Relaxed surfaces of EuPd2PtP (P4/nmm)

Miller indices refer to the conventional cell with roughly a = 5.8 Å, c = 5.4 Å. A slab's termination, or an adsorbate's site, needn't be the most stable one. Unless it was free, the lattice is the bulk crystal's, which may come from another functional.

A (100) slab (4 Eu, 4 P, 8 Pd and 4 Pt atoms, net moment 13.3 μB), relaxed in RPBE with the first 13 atoms held:
20
Lattice="5.4533 0 0 0 5.9112 0 0 0 25.8046" pbc="T T F"
P 1.521 1.478 6.489
Pt 4.687 1.478 6.521
Eu 0.08 4.433 6.565
Pd 2.705 0.013 7.965
Pd 2.705 2.942 7.965
Eu 0 1.478 9.436
Pt 0.763 4.433 9.436
P 3.938 4.433 9.436
Pd 2.727 0 10.913
Pd 2.727 2.956 10.913
P 1.516 1.478 12.391
Pt 4.691 1.478 12.391
Eu 0 4.433 12.391
Pd 2.722 2.991 13.797
Pd 2.722 5.876 13.797
P 3.983 4.433 15.313
Eu 0.035 1.478 15.36
Pt 0.759 4.433 15.45
Pd 2.836 0.024 16.631
Pd 2.836 2.931 16.631

A (100) slab (4 Eu, 4 P, 8 Pd and 4 Pt atoms, net moment 13.3 μB), relaxed in RPBE with the first 12 atoms held:
20
Lattice="5.4533 0 0 0 5.9112 0 0 0 25.8046" pbc="T T F"
Pd 2.835 0.019 6.626
Pd 2.835 2.937 6.626
Pt 0.757 4.433 7.832
Eu 0.031 1.478 7.929
P 3.98 4.433 7.958
Pd 2.727 0 9.436
Pd 2.727 2.956 9.436
P 1.516 1.478 10.913
Pt 4.691 1.478 10.913
Eu 0 4.433 10.913
Pd 2.727 0 12.391
Pd 2.727 2.956 12.391
Eu 5.451 1.478 13.896
Pt 0.782 4.433 13.885
P 3.948 4.433 13.884
Pd 2.717 0.014 15.353
Pd 2.717 2.942 15.353
P 1.533 1.478 16.829
Pt 4.697 1.478 16.804
Eu 0.093 4.433 16.753

A (100) slab with C added as an adsorbate (1 C, 4 Eu, 4 P, 8 Pd and 4 Pt atoms, net moment 13.5 μB), relaxed in RPBE with the first 12 atoms held:
21
Lattice="5.4533 0 0 0 5.9112 0 0 0 25.8046" pbc="T T F"
Pd 2.835 0.019 6.626
Pd 2.835 2.937 6.626
Pt 0.757 4.433 7.832
Eu 0.031 1.478 7.929
P 3.98 4.433 7.958
Pd 2.727 0 9.436
Pd 2.727 2.956 9.436
P 1.516 1.478 10.913
Pt 4.691 1.478 10.913
Eu 0 4.433 10.913
Pd 2.727 0 12.391
Pd 2.727 2.956 12.391
Eu 5.435 1.508 13.932
P 3.942 4.438 13.877
Pt 0.767 4.458 13.917
Pd 2.721 0.045 15.311
Pd 2.735 3.02 15.389
Eu 5.369 4.473 16.821
P 1.46 1.706 16.87
Pt 4.63 1.475 17.044
C 2.804 0.689 17.347

A (100) slab with C added as an adsorbate (1 C, 4 Eu, 4 P, 8 Pd and 4 Pt atoms, net moment 13.5 μB), relaxed in RPBE with the first 12 atoms held:
21
Lattice="5.4533 0 0 0 5.9112 0 0 0 25.8046" pbc="T T F"
Pd 2.835 0.019 6.626
Pd 2.835 2.937 6.626
Pt 0.757 4.433 7.832
Eu 0.031 1.478 7.929
P 3.98 4.433 7.958
Pd 2.727 0 9.436
Pd 2.727 2.956 9.436
P 1.516 1.478 10.913
Pt 4.691 1.478 10.913
Eu 0 4.433 10.913
Pd 2.727 0 12.391
Pd 2.727 2.956 12.391
Eu 5.4 1.478 13.913
Pt 0.792 4.433 13.905
P 3.963 4.433 13.889
Pd 2.737 2.961 15.351
Pd 2.737 5.906 15.351
P 1.439 1.478 16.733
Eu 5.439 4.433 16.787
Pt 4.652 1.478 17.053
C 2.844 1.478 17.709

A (100) slab with CH3 added as an adsorbate (1 C, 4 Eu, 3 H, 4 P, 8 Pd and 4 Pt atoms, net moment 13.4 μB), relaxed in RPBE with the first 13 atoms held:
24
Lattice="5.4533 0 0 0 5.9112 0 0 0 25.8046" pbc="T T F"
P 1.521 1.478 6.489
Pt 4.687 1.478 6.521
Eu 0.08 4.433 6.565
Pd 2.705 0.013 7.965
Pd 2.705 2.942 7.965
Eu 0 1.478 9.436
Pt 0.763 4.433 9.436
P 3.938 4.433 9.436
Pd 2.727 0 10.913
Pd 2.727 2.956 10.913
P 1.516 1.478 12.391
Pt 4.691 1.478 12.391
Eu 0 4.433 12.391
Pd 2.724 3.006 13.764
Pd 2.728 5.883 13.8
Eu 0.071 1.472 15.436
Pt 0.718 4.431 15.374
P 3.919 4.408 15.355
Pd 2.793 0.05 16.624
Pd 2.76 2.785 16.566
C 1.77 1.574 18.182
H 0.69 1.801 18.224
H 1.859 0.529 18.566
H 2.251 2.187 18.963

A (100) slab with CH3 added as an adsorbate (1 C, 4 Eu, 3 H, 4 P, 8 Pd and 4 Pt atoms, net moment 13.4 μB), relaxed in RPBE with the first 12 atoms held:
24
Lattice="5.4533 0 0 0 5.9112 0 0 0 25.8046" pbc="T T F"
Pd 2.835 0.019 6.626
Pd 2.835 2.937 6.626
Pt 0.757 4.433 7.832
Eu 0.031 1.478 7.929
P 3.98 4.433 7.958
Pd 2.727 0 9.436
Pd 2.727 2.956 9.436
P 1.516 1.478 10.913
Pt 4.691 1.478 10.913
Eu 0 4.433 10.913
Pd 2.727 0 12.391
Pd 2.727 2.956 12.391
Eu 5.452 1.478 13.847
Pt 0.775 4.433 13.872
P 3.907 4.433 13.922
Pd 2.728 0.001 15.457
Pd 2.728 2.956 15.46
Pt 4.783 1.478 16.709
Eu 0.01 4.433 16.683
P 1.601 1.477 16.961
C 2.058 1.471 18.804
H 3.153 1.478 18.915
H 1.656 0.575 19.301
H 1.641 2.353 19.312
